Relaxed structures: TiAl3

The amount of Re in TiAl3 was varied, by putting it in place of one Ti atom (site 1 of 2) in cells of 32 and 16 atoms. In each cell the atoms and the lattice relaxed.

Re substituting for Ti (site 1 of 2) in TiAl3 (I4/mmm), 12.5% Re, relaxed in r2SCAN (VASP):
32
Lattice="-3.8425 3.8425 0 -3.8424 -3.8424 0 -1.9212 -1.9212 16.6825" pbc="T T T"
Al -3.843 -1.93 0.031
Al -5.773 0 0.031
Al -1.912 0 0.031
Al -3.842 1.93 0.031
Re -3.842 -3.842 1.974
Ti -3.842 0 1.969
Al -5.764 -1.921 2.091
Al -1.921 -1.921 2.092
Al -3.843 -1.922 4.105
Al -5.765 0 4.105
Al -1.92 0 4.105
Al -3.842 1.922 4.105
Al -3.842 -3.842 6.245
Ti -5.764 -1.921 6.172
Ti -1.921 -1.921 6.172
Al -3.842 0 6.275
Al -3.842 -1.924 8.324
Al -5.766 0.001 8.324
Al -1.919 0 8.324
Al -3.843 1.924 8.324
Ti -3.842 -3.842 10.446
Al -5.764 -1.921 10.432
Al -1.921 -1.921 10.437
Ti -3.842 0 10.449
Al -5.764 -3.841 12.56
Al -7.684 -1.921 12.56
Al -3.844 -1.921 12.56
Al -5.764 -0.001 12.56
Al -3.842 -3.842 14.621
Al -3.842 0 14.623
Ti -5.764 -1.921 14.731
Ti -1.921 -1.921 14.739

Re substituting for Ti (site 1 of 2) in TiAl3 (I4/mmm), 12.5% Re, relaxed in PBEsol (VASP):
32
Lattice="-3.8366 3.8366 0 -3.8363 -3.8363 0 -1.9182 -1.9182 16.6886" pbc="T T T"
Al -3.836 -1.927 0.03
Al -5.764 0 0.03
Al -1.909 0 0.03
Al -3.836 1.928 0.03
Re -3.836 -3.836 1.986
Ti -3.836 0 1.967
Al -5.755 -1.918 2.086
Al -1.918 -1.918 2.086
Al -3.836 -1.918 4.111
Al -5.755 0 4.111
Al -1.918 0 4.111
Al -3.836 1.918 4.111
Al -3.836 -3.836 6.244
Ti -5.755 -1.918 6.178
Ti -1.918 -1.918 6.178
Al -3.836 0 6.277
Al -3.836 -1.921 8.328
Al -5.757 0.001 8.328
Al -1.916 0 8.328
Al -3.837 1.921 8.328
Ti -3.836 -3.836 10.45
Al -5.755 -1.918 10.437
Al -1.918 -1.918 10.441
Ti -3.836 0 10.453
Al -5.755 -3.835 12.562
Al -7.672 -1.918 12.562
Al -3.837 -1.918 12.562
Al -5.754 -0.001 12.562
Al -3.836 -3.836 14.628
Al -3.836 0 14.63
Ti -5.755 -1.918 14.734
Ti -1.918 -1.918 14.739

Re substituting for Ti (site 1 of 2) in TiAl3 (I4/mmm), 25% Re, relaxed in r2SCAN (VASP):
16
Lattice="0 -3.8608 0 -3.8608 0 0 1.9304 -1.9304 -16.4278" pbc="T T T"
Al -1.93 -3.861 -16.315
Al 0 -1.93 -16.315
Re -1.93 -1.93 -14.506
Al 0 -3.861 -14.382
Al -1.93 -3.861 -12.464
Al 0 -1.93 -12.464
Ti 0 -3.861 -10.411
Al -1.93 -1.93 -10.312
Al -1.93 -3.861 -8.261
Al 0 -1.93 -8.261
Al 0 -3.861 -6.15
Ti -1.93 -1.93 -6.144
Al -1.93 -3.861 -4.026
Al 0 -1.93 -4.026
Al -1.93 -1.93 -1.957
Ti 0 -3.861 -1.857

Re substituting for Ti (site 1 of 2) in TiAl3 (I4/mmm), 25% Re, relaxed in PBEsol (VASP):
16
Lattice="0 -3.8546 0 -3.8546 0 0 1.9273 -1.9273 -16.4438" pbc="T T T"
Al -1.927 -3.855 -16.337
Al 0 -1.927 -16.337
Re -1.927 -1.927 -14.515
Al 0 -3.855 -14.398
Al -1.927 -3.855 -12.467
Al 0 -1.927 -12.467
Ti 0 -3.855 -10.417
Al -1.927 -1.927 -10.321
Al -1.927 -3.855 -8.266
Al 0 -1.927 -8.266
Al 0 -3.855 -6.157
Ti -1.927 -1.927 -6.15
Al -1.927 -3.855 -4.036
Al 0 -1.927 -4.036
Al -1.927 -1.927 -1.962
Ti 0 -3.855 -1.864
